Relaxed surfaces of Pt23Ti3Mg2 (P4mm)

Miller indices refer to the conventional cell with roughly a = 3.9 Å, c = 27.6 Å. A slab's termination, or an adsorbate's site, needn't be the most stable one. Unless it was free, the lattice is the bulk crystal's, which may come from another functional.

A (117) slab (8 Mg, 92 Pt and 12 Ti atoms), relaxed in RPBE with the first 56 atoms held:
112
Lattice="5.6232 0 0 2.8116 34.1534 0 0 0 21.686" pbc="T T F"
Mg 2.812 1.667 6.003
Mg 2.812 11.46 6.025
Pt 5.623 16.386 6.105
Pt 4.254 18.824 6.142
Pt 6.992 18.824 6.142
Pt 2.812 21.274 6.147
Pt 2.812 26.13 6.115
Pt 4.179 28.565 6.136
Pt 7.068 28.565 6.136
Pt 5.623 30.973 6.126
Pt 5.623 1.703 6.216
Pt 1.375 4.151 6.169
Pt 4.249 4.151 6.169
Pt 2.812 6.592 6.163
Pt 1.428 8.923 6.209
Pt 4.195 8.923 6.209
Pt 5.623 11.48 6.241
Pt 1.378 13.908 6.177
Pt 4.246 13.908 6.177
Pt 2.812 16.302 6.201
Pt 4.195 23.598 6.167
Pt 7.051 23.598 6.167
Pt 5.623 26.03 6.208
Ti 2.812 30.904 6.248
Pt 4.238 33.306 6.182
Pt 7.009 33.306 6.182
Ti 5.623 6.526 6.283
Ti 5.623 21.147 6.255
Mg 5.623 3.295 8.447
Pt 1.406 5.765 8.426
Pt 4.217 5.765 8.426
Pt 2.812 17.983 8.411
Pt 4.217 20.437 8.401
Pt 7.029 20.437 8.401
Pt 5.623 22.816 8.444
Pt 5.623 27.745 8.408
Pt 4.217 30.2 8.398
Pt 7.029 30.2 8.398
Pt 2.812 32.572 8.445
Ti 5.623 32.602 8.424
Pt 1.406 0.817 8.474
Pt 4.217 0.817 8.474
Pt 2.812 3.285 8.454
Ti 2.812 8.147 8.466
Pt 5.623 8.159 8.457
Pt 1.406 10.552 8.49
Pt 4.217 10.552 8.49
Pt 2.812 13.015 8.474
Mg 5.623 13.029 8.464
Pt 1.406 15.451 8.476
Pt 4.217 15.451 8.476
Pt 5.623 17.875 8.487
Ti 2.812 22.805 8.452
Pt 4.217 25.19 8.49
Pt 7.029 25.19 8.49
Pt 2.812 27.643 8.48
Pt 1.395 7.382 10.732
Pt 4.228 7.381 10.732
Pt 2.812 9.769 10.745
Pt 2.812 19.483 10.704
Pt 5.623 19.606 10.701
Pt 4.225 22.053 10.674
Pt 7.021 22.053 10.674
Pt 5.624 29.233 10.724
Pt 2.812 29.353 10.697
Pt 4.212 31.803 10.663
Pt 7.034 31.802 10.663
Pt 2.812 0.018 10.751
Pt 1.4 2.421 10.765
Pt 4.225 2.421 10.765
Mg 2.811 4.887 10.768
Pt 5.623 4.921 10.772
Pt 1.403 12.172 10.776
Pt 4.221 12.171 10.776
Pt 5.623 14.633 10.771
Mg 2.812 14.653 10.765
Pt 4.232 17.057 10.767
Pt 7.016 17.056 10.766
Pt 2.812 24.413 10.753
Pt 4.217 26.791 10.778
Pt 7.03 26.79 10.779
Ti 5.624 0.043 10.864
Ti 5.623 9.78 10.898
Ti 5.623 24.428 10.876
Ti 2.812 1.669 12.906
Ti 2.812 11.408 12.927
Ti 2.813 26.084 12.931
Pt 5.624 30.94 12.943
Pt 1.441 4.014 13.041
Pt 4.182 4.014 13.042
Pt 2.811 6.477 12.988
Pt 1.393 9.042 13.044
Pt 4.232 9.04 13.043
Pt 1.446 13.808 13.042
Pt 4.179 13.808 13.042
Pt 2.812 16.244 13.036
Pt 4.228 18.725 13.005
Pt 7.019 18.726 13.005
Pt 2.812 21.201 12.952
Pt 4.236 23.632 13.049
Pt 7.01 23.632 13.049
Pt 4.187 28.409 13.04
Pt 7.061 28.409 13.04
Pt 4.197 33.375 13.031
Pt 7.051 33.374 13.03
Pt 5.622 1.566 13.059
Pt 5.623 11.388 13.076
Pt 5.624 21.126 13.078
Pt 5.624 25.982 13.072
Pt 2.812 30.837 13.057
Mg 5.623 6.516 13.204
Mg 5.624 16.292 13.216
